Relaxed structures from a DFT study of these cases:
- bis(2,4-dimethylpentadienyl)ruthenium adsorbed on a full inhibitor layer of (dimethylamino)trimethylsilane (bound by SiMe3(NMe2) → SiC5H14N* + ½ H2; 1.9 per nm²) on bare Ru(0001)
- the reaction Ru(dmpd)2 → C14H21Ru* + H* (by C-H scission; Ru(dmpd)2 = bis(2,4-dimethylpentadienyl)ruthenium) at a full inhibitor layer of (dimethylamino)trimethylsilane (bound by SiMe3(NMe2) → SiC5H14N* + ½ H2; 1.9 per nm²) on bare Ru(0001)
- the reaction [C5H14NSi]* + Ru(dmpd)2 → dmpd* + [C5H14NSi]Ru(dmpd)* (Ru(dmpd)2 = bis(2,4-dimethylpentadienyl)ruthenium) at a full inhibitor layer of (dimethylamino)trimethylsilane (bound by SiMe3(NMe2) → SiC5H14N* + ½ H2; 1.9 per nm²) on bare Ru(0001)
- bis(2,4-dimethylpentadienyl)ruthenium adsorbed on a full inhibitor layer of (dimethylamino)trimethylsilane (bound by SiMe3(NMe2) → SiC5H14N* + ½ H2; 1.9 per nm²), less one molecule per cell, on bare Ru(0001)
- the reaction Ru(dmpd)2 → C14H21Ru* + H* (by C-H scission; Ru(dmpd)2 = bis(2,4-dimethylpentadienyl)ruthenium) at a full inhibitor layer of (dimethylamino)trimethylsilane (bound by SiMe3(NMe2) → SiC5H14N* + ½ H2; 1.9 per nm²), less one molecule per cell, on bare Ru(0001)

They can include metastable forms and reference structures, such as a clean host or a free molecule. Learned potentials proposed many of the starting structures, and made any amorphous part.

A slab (C29H64N3Ru101Si3), relaxed in r2SCAN+rVV10 with the first 50 atoms held:
200
Lattice="13.485 0 0 -6.7425 11.6784 0 0 0 30" pbc="T T F"
Ru 0 1.557 6
Ru 2.697 1.557 6
Ru 5.394 1.557 6
Ru 8.091 1.557 6
Ru 10.788 1.557 6
Ru -1.349 3.893 6
Ru 1.348 3.893 6
Ru 4.045 3.893 6
Ru 6.742 3.893 6
Ru 9.439 3.893 6
Ru -2.697 6.229 6
Ru 0 6.229 6
Ru 2.697 6.229 6
Ru 5.394 6.229 6
Ru 8.091 6.229 6
Ru -4.046 8.564 6
Ru -1.349 8.564 6
Ru 1.348 8.564 6
Ru 4.045 8.564 6
Ru 6.742 8.564 6
Ru -5.394 10.9 6
Ru -2.697 10.9 6
Ru 0 10.9 6
Ru 2.697 10.9 6
Ru 5.394 10.9 6
Ru 1.348 0.779 8.126
Ru 4.045 0.779 8.126
Ru 6.742 0.779 8.126
Ru 9.439 0.779 8.126
Ru 12.136 0.779 8.126
Ru 0 3.114 8.126
Ru 2.697 3.114 8.126
Ru 5.394 3.114 8.126
Ru 8.091 3.114 8.126
Ru 10.788 3.114 8.126
Ru -1.349 5.45 8.126
Ru 1.348 5.45 8.126
Ru 4.045 5.45 8.126
Ru 6.742 5.45 8.126
Ru 9.439 5.45 8.126
Ru -2.697 7.786 8.126
Ru 0 7.786 8.126
Ru 2.697 7.786 8.126
Ru 5.394 7.786 8.126
Ru 8.091 7.786 8.126
Ru -4.046 10.121 8.126
Ru -1.349 10.121 8.126
Ru 1.348 10.121 8.126
Ru 4.045 10.121 8.126
Ru 6.742 10.121 8.126
Ru -0.009 1.574 10.25
Ru 2.704 1.558 10.236
Ru 5.406 1.551 10.248
Ru 1.331 3.9 10.238
Ru 2.698 6.234 10.247
Ru 5.4 6.231 10.249
Ru 4.046 8.561 10.24
Ru 6.737 8.558 10.208
Ru -2.703 10.904 10.212
Ru 5.391 10.906 10.244
Ru 8.103 1.546 10.266
Ru 10.789 1.557 10.256
Ru -1.345 3.905 10.265
Ru 4.048 3.892 10.25
Ru 6.75 3.899 10.258
Ru 9.432 3.895 10.262
Ru -2.689 6.227 10.26
Ru -0.001 6.225 10.255
Ru 8.087 6.221 10.276
Ru -4.038 8.567 10.26
Ru -1.35 8.568 10.254
Ru 1.351 8.563 10.255
Ru -5.388 10.88 10.262
Ru 0 10.899 10.259
Ru 2.689 10.907 10.259
Ru 1.317 0.761 12.274
Ru 6.782 0.808 12.341
Ru 12.159 0.758 12.265
Ru 2.709 3.146 12.281
Ru 5.371 3.116 12.286
Ru 8.117 3.124 12.294
Ru 10.772 3.119 12.278
Ru 1.392 5.462 12.287
Ru 4.022 5.464 12.274
Ru 9.44 5.452 12.293
Ru -2.704 7.78 12.281
Ru 0.025 7.797 12.28
Ru 2.708 7.778 12.284
Ru 5.403 7.799 12.333
Ru 8.103 7.785 12.315
Ru -1.352 10.108 12.332
Ru 1.357 10.089 12.304
Ru 4.036 10.115 12.272
Ru 6.711 10.097 12.308
Ru 4.059 0.8 12.364
Ru 9.491 0.779 12.407
Ru 0.003 3.113 12.356
Ru 6.704 5.437 12.407
Ru -1.338 5.48 12.391
Ru -4.054 10.109 12.4
H 3.984 2.322 13.408
C -2.772 11.036 13.82
H 1.972 1.001 14.044
C 6.698 8.421 13.987
H 7.805 8.101 14.17
H -1.83 10.442 14.159
H 6.675 9.48 14.365
H 1.755 9.572 14.444
C 6.834 1.202 14.453
C 0.087 2.945 14.502
H 0.064 7.329 14.609
N 9.695 0.702 14.72
H 7.07 2.26 14.655
H 10.929 2.408 14.678
N -1.287 5.691 14.686
H 1.942 5.698 14.723
H -3.297 6.26 14.711
H 3.859 10.464 14.697
C -3.877 10.801 14.694
H 11.732 0.143 14.82
C 1.812 0.196 14.809
H 5.816 1.059 14.834
H -0.548 2.123 14.846
H 1.117 2.668 14.761
H 10.45 4.514 14.817
H 4.299 4.965 14.756
N 6.327 5.602 14.785
H 3.417 7.379 14.844
H -1.66 7.774 14.751
H -5.954 11.496 14.842
H 5.481 3.672 14.991
H 7.878 4.207 14.992
H 9.235 2.729 15.084
C -0.895 7.06 15.077
C 4.009 11.452 15.149
C 10.058 2.032 15.231
C 5.246 4.71 15.241
C -2.665 5.48 15.157
H 8.357 5.88 15.26
Si 5.912 7.309 15.257
H 0.229 9.682 15.322
C 1.258 10.037 15.318
Si 8.074 0.222 15.375
Si -0.141 4.494 15.447
C 7.569 5.154 15.438
H 1.963 0.793 15.724
C 1.504 5.341 15.666
C 4.113 7.579 15.661
H 4.012 8.634 15.932
C -3.926 9.881 15.857
H -4.87 9.352 15.979
H -1.414 10.938 16.004
H 2.206 4.61 16.081
H -2.748 5.535 16.249
H -0.775 7.16 16.166
H 1.765 9.614 16.194
H 4.028 11.347 16.246
H 10.314 1.991 16.299
H 5.118 4.784 16.332
H 1.456 6.191 16.349
H 7.434 5.02 16.52
H 3.824 6.99 16.536
C -2.853 9.446 16.676
C -1.738 10.31 16.83
H 7.794 7.499 16.939
C 6.71 7.59 16.941
H -0.13 1.155 16.958
H 3.911 2.945 17.048
H -2.81 7.333 17.067
H 6.492 11.075 17.144
C 8.059 0.696 17.201
H -1.698 3.596 17.226
C -0.787 4.197 17.195
H 8.061 1.78 17.345
H 6.458 8.599 17.281
H -0.957 10.033 17.53
Ru -3.461 11.394 17.471
H 7.136 0.314 17.647
C -3.011 8.267 17.594
C -0.038 0.331 17.669
H 1.765 2.253 17.701
H -0.979 5.128 17.737
H 6.313 6.894 17.687
H 8.892 0.275 17.772
H -0.023 3.654 17.76
H 5.36 2.441 17.927
C 4.299 2.672 18.032
H -4.021 8.204 17.997
C 1.319 0.274 18.31
C 2.149 1.416 18.283
H 12.672 0.456 18.434
H -2.317 8.339 18.432
H -5.477 9.832 18.546
C 3.551 1.498 18.611
H 4.21 3.552 18.681
C -4.893 10.71 18.818
C 4.24 0.441 19.26
H 5.322 0.542 19.295
H -4.506 10.647 19.831
H -2.916 11.601 20.116

A slab (C15H42N3Ru100Si3), relaxed in r2SCAN+rVV10 with the first 50 atoms held:
163
Lattice="13.485 0 0 -6.7425 11.6784 0 0 0 25" pbc="T T F"
Ru 0 1.557 6
Ru 2.697 1.557 6
Ru 5.394 1.557 6
Ru 8.091 1.557 6
Ru 10.788 1.557 6
Ru -1.349 3.893 6
Ru 1.348 3.893 6
Ru 4.045 3.893 6
Ru 6.742 3.893 6
Ru 9.439 3.893 6
Ru -2.697 6.229 6
Ru 0 6.229 6
Ru 2.697 6.229 6
Ru 5.394 6.229 6
Ru 8.091 6.229 6
Ru -4.046 8.564 6
Ru -1.349 8.564 6
Ru 1.348 8.564 6
Ru 4.045 8.564 6
Ru 6.742 8.564 6
Ru -5.394 10.9 6
Ru -2.697 10.9 6
Ru 0 10.9 6
Ru 2.697 10.9 6
Ru 5.394 10.9 6
Ru 1.348 0.779 8.126
Ru 4.045 0.779 8.126
Ru 6.742 0.779 8.126
Ru 9.439 0.779 8.126
Ru 12.136 0.779 8.126
Ru 0 3.114 8.126
Ru 2.697 3.114 8.126
Ru 5.394 3.114 8.126
Ru 8.091 3.114 8.126
Ru 10.788 3.114 8.126
Ru -1.349 5.45 8.126
Ru 1.348 5.45 8.126
Ru 4.045 5.45 8.126
Ru 6.742 5.45 8.126
Ru 9.439 5.45 8.126
Ru -2.697 7.786 8.126
Ru 0 7.786 8.126
Ru 2.697 7.786 8.126
Ru 5.394 7.786 8.126
Ru 8.091 7.786 8.126
Ru -4.046 10.121 8.126
Ru -1.349 10.121 8.126
Ru 1.348 10.121 8.126
Ru 4.045 10.121 8.126
Ru 6.742 10.121 8.126
Ru 2.695 1.554 10.249
Ru 1.341 3.896 10.233
Ru -4.041 8.56 10.249
Ru -1.352 8.56 10.245
Ru 4.047 8.564 10.246
Ru 6.738 8.562 10.209
Ru -2.697 10.901 10.244
Ru 0.003 10.9 10.236
Ru 5.404 1.549 10.259
Ru 8.094 1.548 10.264
Ru 0.002 1.573 10.25
Ru 10.782 1.554 10.261
Ru -1.348 3.901 10.265
Ru 4.048 3.891 10.253
Ru 6.744 3.899 10.256
Ru 9.433 3.897 10.257
Ru -2.688 6.226 10.257
Ru -0.004 6.222 10.255
Ru 2.699 6.233 10.251
Ru 5.399 6.232 10.253
Ru 8.087 6.222 10.275
Ru 1.349 8.56 10.257
Ru -5.4 10.9 10.261
Ru 2.688 10.908 10.258
Ru 5.393 10.905 10.257
Ru 1.355 0.756 12.298
Ru 4.014 0.784 12.297
Ru 6.719 0.787 12.339
Ru 12.166 0.76 12.28
Ru 0.006 3.094 12.345
Ru 2.717 3.108 12.275
Ru 5.356 3.101 12.284
Ru 8.117 3.138 12.287
Ru 10.758 3.121 12.279
Ru 9.441 5.446 12.295
Ru 1.389 5.454 12.29
Ru 4.018 5.465 12.28
Ru -2.702 7.82 12.287
Ru 0.013 7.797 12.282
Ru 2.708 7.782 12.289
Ru 5.401 7.804 12.34
Ru 8.115 7.792 12.315
Ru -3.999 10.139 12.297
Ru -1.373 10.102 12.283
Ru 1.342 10.086 12.298
Ru 4.024 10.113 12.284
Ru 6.731 10.124 12.335
Ru 9.447 0.773 12.407
Ru 6.706 5.436 12.411
Ru -1.341 5.46 12.406
C 6.72 8.444 13.956
H 7.844 8.137 14.134
C 6.524 1.084 14.449
H 6.707 9.504 14.353
C -0.009 2.738 14.454
H 1.345 9.474 14.495
N 9.488 0.655 14.718
H 6.566 2.147 14.72
H 0.953 2.285 14.744
H 10.755 2.335 14.741
H 4.239 5.167 14.696
N -1.247 5.583 14.717
H 1.939 5.6 14.671
H 0.163 7.178 14.704
H 3.6 10.395 14.716
H 5.553 0.711 14.806
H -0.78 2.024 14.763
H 5.284 3.749 14.841
N 6.317 5.599 14.785
H -3.249 6.185 14.76
H -1.541 7.672 14.82
H 11.509 0.043 14.873
H 7.658 4.014 15.023
H 10.471 4.445 14.974
H 3.533 7.464 15.027
H 9.054 2.69 15.053
C -0.807 6.928 15.148
C 9.854 1.977 15.25
C 5.15 4.785 15.168
C -2.617 5.424 15.235
H 8.373 5.61 15.235
C 3.771 11.377 15.174
Si 6.034 7.331 15.284
Si 7.845 0.195 15.36
Si -0.114 4.314 15.401
C 7.493 5.008 15.443
C 0.964 10.014 15.381
H -0.094 9.748 15.471
C 1.566 5.103 15.579
H 2.283 4.313 15.821
C 4.27 7.641 15.812
H 4.203 8.694 16.101
H -0.717 6.988 16.244
H 1.5 9.598 16.241
H 10.05 1.936 16.33
H 5.002 4.785 16.26
H -2.657 5.562 16.324
H 3.756 11.267 16.269
H 1.583 5.843 16.384
H 7.354 4.92 16.529
H 4.013 7.045 16.692
H 8.127 7.556 16.669
C 7.051 7.64 16.837
C 7.819 0.702 17.178
H -1.66 3.44 17.187
C -0.707 3.973 17.157
H 6.853 8.665 17.168
H 7.782 1.786 17.311
H 6.909 0.291 17.623
H 0.038 3.332 17.636
H 6.781 6.975 17.661
H 8.664 0.316 17.756
H -0.803 4.875 17.768

A slab (C24H50N2Ru101Si2), relaxed in r2SCAN+rVV10 with the first 50 atoms held:
179
Lattice="13.485 0 0 -6.7425 11.6784 0 0 0 27.5" pbc="T T F"
Ru 0 1.557 6
Ru 2.697 1.557 6
Ru 5.394 1.557 6
Ru 8.091 1.557 6
Ru 10.788 1.557 6
Ru -1.349 3.893 6
Ru 1.348 3.893 6
Ru 4.045 3.893 6
Ru 6.742 3.893 6
Ru 9.439 3.893 6
Ru -2.697 6.229 6
Ru 0 6.229 6
Ru 2.697 6.229 6
Ru 5.394 6.229 6
Ru 8.091 6.229 6
Ru -4.046 8.564 6
Ru -1.349 8.564 6
Ru 1.348 8.564 6
Ru 4.045 8.564 6
Ru 6.742 8.564 6
Ru -5.394 10.9 6
Ru -2.697 10.9 6
Ru 0 10.9 6
Ru 2.697 10.9 6
Ru 5.394 10.9 6
Ru 1.348 0.779 8.126
Ru 4.045 0.779 8.126
Ru 6.742 0.779 8.126
Ru 9.439 0.779 8.126
Ru 12.136 0.779 8.126
Ru 0 3.114 8.126
Ru 2.697 3.114 8.126
Ru 5.394 3.114 8.126
Ru 8.091 3.114 8.126
Ru 10.788 3.114 8.126
Ru -1.349 5.45 8.126
Ru 1.348 5.45 8.126
Ru 4.045 5.45 8.126
Ru 6.742 5.45 8.126
Ru 9.439 5.45 8.126
Ru -2.697 7.786 8.126
Ru 0 7.786 8.126
Ru 2.697 7.786 8.126
Ru 5.394 7.786 8.126
Ru 8.091 7.786 8.126
Ru -4.046 10.121 8.126
Ru -1.349 10.121 8.126
Ru 1.348 10.121 8.126
Ru 4.045 10.121 8.126
Ru 6.742 10.121 8.126
Ru -0.01 1.567 10.243
Ru 2.682 1.554 10.23
Ru 8.089 1.559 10.242
Ru 6.738 3.898 10.239
Ru -2.693 6.224 10.246
Ru 0.008 6.227 10.249
Ru 8.085 6.234 10.244
Ru -4.049 8.557 10.242
Ru -1.336 8.566 10.247
Ru 4.044 8.56 10.242
Ru 6.732 8.558 10.24
Ru -5.407 10.904 10.233
Ru -2.679 10.891 10.247
Ru 5.388 1.569 10.257
Ru 10.789 1.561 10.251
Ru -1.345 3.895 10.254
Ru 1.336 3.896 10.251
Ru 4.053 3.911 10.26
Ru 9.447 3.898 10.261
Ru 2.709 6.233 10.263
Ru 5.406 6.232 10.292
Ru 1.354 8.577 10.267
Ru 0.009 10.882 10.265
Ru 2.695 10.893 10.26
Ru 5.395 10.9 10.254
Ru 12.129 0.748 12.282
Ru 1.341 0.811 12.327
Ru 4.013 0.77 12.268
Ru 6.752 0.795 12.26
Ru 9.474 0.799 12.283
Ru 2.683 3.088 12.277
Ru 8.108 3.135 12.291
Ru 10.765 3.128 12.294
Ru 6.819 5.412 12.342
Ru 9.452 5.431 12.279
Ru -1.346 5.466 12.279
Ru 1.337 5.484 12.277
Ru -2.654 7.751 12.283
Ru 0.024 7.761 12.297
Ru 2.685 7.782 12.291
Ru -4.051 10.132 12.269
Ru 4.053 10.151 12.28
Ru 6.754 10.159 12.281
Ru -0.054 3.119 12.392
Ru 5.414 3.092 12.351
Ru 4.066 5.453 12.376
Ru 5.393 7.805 12.43
Ru 8.162 7.794 12.397
Ru -1.358 10.146 12.352
Ru 1.367 10.149 12.403
H 5.637 9.026 14.011
C 2.256 1.587 14.094
C -5.144 9.198 14.068
H 2.606 2.677 14.168
H -4.246 9.862 14.231
H 3.384 4.359 14.338
H -2.71 7.956 14.363
H 3.1 1.014 14.524
C 5.503 2.871 14.497
C 8.572 7.821 14.511
H 7.466 9.706 14.487
C -1.51 10.553 14.464
H 9.287 0.531 14.567
H 8.199 3.237 14.61
Ru 5.733 6.151 14.604
H 5.978 1.911 14.732
N -0.231 3.056 14.746
H 11.195 3.532 14.744
H 0.219 7.435 14.661
N 1.418 10.418 14.703
H -1.515 11.635 14.677
H 7.536 0.768 14.779
H 11.543 1.793 14.826
H -0.586 5.131 14.812
C 3.63 5.334 14.775
H 2.767 6.002 14.774
C 5.366 8.232 14.792
H 3.479 10.124 14.803
H 4.478 2.79 14.855
H 2.509 8.632 14.884
H -2.45 10.178 14.884
H 1.113 4.679 15.003
H -3.34 6.403 14.981
C -3.516 7.481 14.968
H 6.091 11.504 15.043
C 8.382 0.145 15.072
C 11.868 2.773 15.175
C 6.238 3.935 15.238
H 4.424 8.51 15.236
C 2.566 9.672 15.213
C 0.093 4.4 15.266
C 7.547 7.161 15.34
Si 0.906 1.775 15.359
Si -0.132 9.828 15.431
C 7.681 3.598 15.516
C -0.028 7.97 15.591
C -0.036 0.24 15.845
C 6.329 7.788 15.769
H 8.256 4.447 15.886
H -0.983 7.576 15.947
C 4.332 5.365 16.042
H -3.351 7.872 15.986
H 8.01 6.571 16.135
H -6.049 11.156 16.137
H 8.542 0.252 16.155
C 5.596 4.733 16.223
H 7.742 2.782 16.251
H 11.775 2.822 16.271
H 0.733 7.701 16.331
H 2.629 9.712 16.314
H -0.022 4.444 16.358
H 12.816 0.438 16.715
H 2.345 3.263 16.769
C 1.696 2.402 16.945
H 3.23 7.015 16.891
H 6.136 4.981 17.138
C 3.653 6.053 17.193
C 6.109 8.054 17.231
C -0.186 10.46 17.208
H -0.344 11.54 17.261
H 2.323 1.603 17.352
H 2.816 5.433 17.533
H 5.069 8.278 17.465
H 6.703 8.931 17.513
H 0.967 2.669 17.715
H -1.033 9.985 17.713
H 0.709 10.215 17.787
H 6.451 7.225 17.857
H 4.316 6.205 18.043

A slab (C24H50N2Ru101Si2), relaxed in r2SCAN+rVV10 with the first 50 atoms held:
179
Lattice="13.485 0 0 -6.7425 11.6784 0 0 0 27.5" pbc="T T F"
Ru 0 1.557 6
Ru 2.697 1.557 6
Ru 5.394 1.557 6
Ru 8.091 1.557 6
Ru 10.788 1.557 6
Ru -1.349 3.893 6
Ru 1.348 3.893 6
Ru 4.045 3.893 6
Ru 6.742 3.893 6
Ru 9.439 3.893 6
Ru -2.697 6.229 6
Ru 0 6.229 6
Ru 2.697 6.229 6
Ru 5.394 6.229 6
Ru 8.091 6.229 6
Ru -4.046 8.564 6
Ru -1.349 8.564 6
Ru 1.348 8.564 6
Ru 4.045 8.564 6
Ru 6.742 8.564 6
Ru -5.394 10.9 6
Ru -2.697 10.9 6
Ru 0 10.9 6
Ru 2.697 10.9 6
Ru 5.394 10.9 6
Ru 1.348 0.779 8.126
Ru 4.045 0.779 8.126
Ru 6.742 0.779 8.126
Ru 9.439 0.779 8.126
Ru 12.136 0.779 8.126
Ru 0 3.114 8.126
Ru 2.697 3.114 8.126
Ru 5.394 3.114 8.126
Ru 8.091 3.114 8.126
Ru 10.788 3.114 8.126
Ru -1.349 5.45 8.126
Ru 1.348 5.45 8.126
Ru 4.045 5.45 8.126
Ru 6.742 5.45 8.126
Ru 9.439 5.45 8.126
Ru -2.697 7.786 8.126
Ru 0 7.786 8.126
Ru 2.697 7.786 8.126
Ru 5.394 7.786 8.126
Ru 8.091 7.786 8.126
Ru -4.046 10.121 8.126
Ru -1.349 10.121 8.126
Ru 1.348 10.121 8.126
Ru 4.045 10.121 8.126
Ru 6.742 10.121 8.126
Ru 2.681 1.554 10.248
Ru 5.39 1.577 10.24
Ru 8.098 1.564 10.24
Ru -1.348 3.892 10.249
Ru -2.701 6.226 10.245
Ru 0.006 6.226 10.243
Ru -4.049 8.565 10.244
Ru -1.341 8.561 10.225
Ru 4.041 8.564 10.236
Ru 6.737 8.56 10.244
Ru -5.394 10.906 10.235
Ru -2.684 10.888 10.243
Ru 0.011 10.878 10.249
Ru 5.399 10.905 10.247
Ru -0.005 1.566 10.251
Ru 10.787 1.561 10.252
Ru 1.335 3.894 10.256
Ru 4.051 3.906 10.272
Ru 6.733 3.899 10.251
Ru 9.439 3.902 10.268
Ru 2.706 6.228 10.26
Ru 5.401 6.23 10.286
Ru 8.079 6.237 10.253
Ru 1.347 8.572 10.261
Ru 2.689 10.9 10.263
Ru 1.353 0.822 12.349
Ru 4.048 0.759 12.26
Ru 6.749 0.767 12.265
Ru 9.465 0.802 12.288
Ru 12.118 0.754 12.282
Ru 2.681 3.085 12.294
Ru 8.099 3.13 12.297
Ru 10.752 3.122 12.295
Ru 9.44 5.438 12.281
Ru -1.346 5.479 12.274
Ru 1.327 5.489 12.276
Ru -2.642 7.773 12.274
Ru -0.005 7.763 12.281
Ru 2.677 7.787 12.283
Ru -4.036 10.118 12.303
Ru -1.327 10.158 12.34
Ru 4.039 10.159 12.267
Ru 6.763 10.172 12.269
Ru -0.075 3.132 12.393
Ru 5.407 3.115 12.362
Ru 6.788 5.438 12.354
Ru 4.061 5.464 12.379
Ru 5.388 7.818 12.393
Ru 8.135 7.811 12.409
Ru 1.377 10.093 12.404
H 5.767 9.215 13.893
C -1.106 11.44 14.043
H 6.467 0.575 14.103
C -5.027 9.146 14.136
C 2.08 1.646 14.19
H 2.479 2.714 14.234
H -4.027 9.659 14.272
H 3.322 4.417 14.373
H -2.857 7.503 14.402
H 4.76 0.293 14.464
C 5.468 3.072 14.518
H 7.658 9.762 14.55
H 2.884 1.052 14.65
H 8.151 3.596 14.628
Ru 5.576 6.291 14.629
C 8.457 7.746 14.556
C 5.309 8.477 14.64
H 11.084 3.742 14.683
H 2.68 8.408 14.738
H 11.339 1.987 14.799
H 5.999 2.159 14.788
N -0.371 3.16 14.754
H -0.583 5.261 14.788
C 3.513 5.403 14.807
H 2.623 6.029 14.774
H 9.733 6.009 14.759
N 1.36 10.061 14.768
H 3.342 10.805 14.798
H 8.841 0.365 14.949
H 4.443 2.944 14.865
C -3.731 7.092 14.94
H 5.856 11.619 14.907
H 0.994 7.983 14.986
H 4.385 8.923 14.99
C 11.704 2.956 15.143
H 1.067 4.686 15.06
C 1.755 8.722 15.235
C 6.153 4.175 15.255
C 0.019 4.484 15.277
H -1.146 8.115 15.282
C 2.371 11.027 15.252
Si 0.691 1.84 15.393
C 7.353 7.28 15.414
Si -0.298 10.46 15.389
C 7.603 3.867 15.546
C 6.145 7.994 15.71
C 13.166 0.317 15.765
H 8.137 4.7 16.001
H -3.517 7.243 16.009
C -1.16 8.933 16.001
C 4.188 5.476 16.088
H -6.373 11.202 16.072
H 7.672 3.001 16.219
H 11.577 3.027 16.235
H -2.205 9.187 16.198
C 5.473 4.905 16.274
H 7.737 6.75 16.289
H 1.927 8.724 16.323
H 2.47 10.988 16.346
H -0.143 4.545 16.363
H 12.479 0.494 16.597
H 7.088 0.838 16.694
H 2.1 3.224 16.932
H 2.959 7.025 16.945
H -0.718 8.591 16.942
C -0.129 11.557 16.907
C 1.401 2.392 17.046
C 5.796 8.327 17.133
H 5.997 5.164 17.195
C 3.476 6.114 17.244
H 5.609 0.091 17.286
H 4.73 8.516 17.263
H 6.328 9.24 17.422
H 1.959 1.557 17.479
H 2.712 5.422 17.615
H 0.426 11.072 17.715
H 0.636 2.682 17.772
H 6.109 7.54 17.823
H 4.144 6.34 18.074

A slab (C24H50N2Ru101Si2), relaxed in r2SCAN+rVV10 with the first 50 atoms held:
179
Lattice="13.485 0 0 -6.7425 11.6784 0 0 0 27.5" pbc="T T F"
Ru 0 1.557 6
Ru 2.697 1.557 6
Ru 5.394 1.557 6
Ru 8.091 1.557 6
Ru 10.788 1.557 6
Ru -1.349 3.893 6
Ru 1.348 3.893 6
Ru 4.045 3.893 6
Ru 6.742 3.893 6
Ru 9.439 3.893 6
Ru -2.697 6.229 6
Ru 0 6.229 6
Ru 2.697 6.229 6
Ru 5.394 6.229 6
Ru 8.091 6.229 6
Ru -4.046 8.564 6
Ru -1.349 8.564 6
Ru 1.348 8.564 6
Ru 4.045 8.564 6
Ru 6.742 8.564 6
Ru -5.394 10.9 6
Ru -2.697 10.9 6
Ru 0 10.9 6
Ru 2.697 10.9 6
Ru 5.394 10.9 6
Ru 1.348 0.779 8.126
Ru 4.045 0.779 8.126
Ru 6.742 0.779 8.126
Ru 9.439 0.779 8.126
Ru 12.136 0.779 8.126
Ru 0 3.114 8.126
Ru 2.697 3.114 8.126
Ru 5.394 3.114 8.126
Ru 8.091 3.114 8.126
Ru 10.788 3.114 8.126
Ru -1.349 5.45 8.126
Ru 1.348 5.45 8.126
Ru 4.045 5.45 8.126
Ru 6.742 5.45 8.126
Ru 9.439 5.45 8.126
Ru -2.697 7.786 8.126
Ru 0 7.786 8.126
Ru 2.697 7.786 8.126
Ru 5.394 7.786 8.126
Ru 8.091 7.786 8.126
Ru -4.046 10.121 8.126
Ru -1.349 10.121 8.126
Ru 1.348 10.121 8.126
Ru 4.045 10.121 8.126
Ru 6.742 10.121 8.126
Ru -0.009 1.568 10.24
Ru 2.683 1.553 10.23
Ru 8.087 1.56 10.246
Ru 10.785 1.562 10.243
Ru 6.739 3.898 10.248
Ru -2.692 6.226 10.245
Ru 0.007 6.227 10.249
Ru 2.708 6.232 10.249
Ru 5.406 6.213 10.248
Ru 8.083 6.233 10.229
Ru -4.044 8.56 10.235
Ru -1.335 8.566 10.248
Ru 6.728 8.554 10.241
Ru -5.408 10.904 10.237
Ru -2.679 10.893 10.248
Ru 5.389 1.574 10.267
Ru -1.345 3.897 10.251
Ru 1.334 3.896 10.25
Ru 4.052 3.908 10.264
Ru 9.445 3.898 10.258
Ru 1.351 8.577 10.265
Ru 4.052 8.556 10.252
Ru 0.008 10.883 10.265
Ru 2.692 10.894 10.26
Ru 5.394 10.9 10.261
Ru 1.353 0.82 12.325
Ru 4.016 0.772 12.273
Ru 6.752 0.795 12.265
Ru 9.449 0.81 12.279
Ru 12.128 0.775 12.299
Ru 2.682 3.098 12.278
Ru 8.108 3.135 12.293
Ru 10.763 3.128 12.29
Ru 6.825 5.431 12.341
Ru 9.446 5.432 12.274
Ru -1.347 5.467 12.279
Ru 1.352 5.482 12.276
Ru -2.656 7.752 12.28
Ru 0.025 7.759 12.299
Ru 2.687 7.784 12.285
Ru -4.053 10.13 12.269
Ru 4.034 10.129 12.306
Ru 6.755 10.134 12.316
Ru -0.055 3.117 12.387
Ru 5.415 3.107 12.387
Ru 4.054 5.462 12.357
Ru 8.157 7.797 12.373
Ru -1.366 10.145 12.352
Ru 1.366 10.145 12.412
Ru 5.391 7.822 12.458
H 5.351 10.958 13.359
C 2.275 1.616 14.082
H 2.638 2.709 14.14
C -5.172 9.179 14.052
H -4.271 9.823 14.247
H -2.793 7.864 14.409
H 7.422 9.688 14.446
H 3.124 1.044 14.508
H 3.354 4.393 14.459
Ru 5.624 6.058 14.532
C 8.491 7.786 14.485
C 5.297 8.157 14.466
C -1.56 10.538 14.458
H 9.223 0.539 14.609
C 5.465 2.861 14.562
H 8.158 3.254 14.617
N -0.239 3.046 14.746
H 11.159 3.389 14.724
H 0.212 7.438 14.668
N 1.37 10.417 14.743
H -1.584 11.616 14.683
H 7.467 0.76 14.75
H 11.62 1.677 14.832
H 5.925 1.89 14.776
H -0.734 5.094 14.794
H 4.381 8.606 14.82
H 4.433 2.8 14.899
H 2.728 6.02 14.939
H -2.496 10.141 14.866
H 0.993 4.76 14.976
C 3.578 5.339 14.951
H -3.473 6.322 14.984
C -3.624 7.405 14.989
H 2.476 8.648 15.005
H 3.426 10.155 14.977
C 8.307 0.153 15.091
C 11.877 2.682 15.17
H 6.244 11.475 15.241
C 6.204 3.904 15.306
C -0.004 4.415 15.251
C 7.41 7.177 15.283
C 2.5 9.69 15.328
Si 0.967 1.84 15.381
Si -0.19 9.819 15.439
C 7.659 3.598 15.54
C 6.189 7.891 15.534
C -0.08 7.961 15.592
H 8.223 4.459 15.901
H -1.046 7.556 15.901
C 0.14 0.281 15.98
H -3.484 7.772 16.019
H 8.422 0.286 16.176
C 4.327 5.366 16.177
H 7.81 6.679 16.171
H -5.806 11.257 16.248
H 11.773 2.741 16.264
H 7.755 2.78 16.268
H -0.117 4.465 16.344
C 5.599 4.745 16.28
H 0.651 7.691 16.362
H 2.488 9.735 16.43
H 2.351 3.477 16.681
H 13.041 0.475 16.884
C 1.779 2.576 16.908
C 5.9 8.366 16.931
H 3.246 7.022 17.029
H 6.201 5.039 17.141
H 4.849 8.606 17.089
H 6.478 9.281 17.102
C -0.295 10.451 17.215
H 2.481 1.839 17.309
C 3.75 6.106 17.347
H -0.464 11.529 17.26
H 1.062 2.811 17.7
H 6.225 7.642 17.682
H -1.155 9.97 17.692
H 2.991 5.473 17.819
H 0.582 10.215 17.825
H 4.492 6.35 18.106
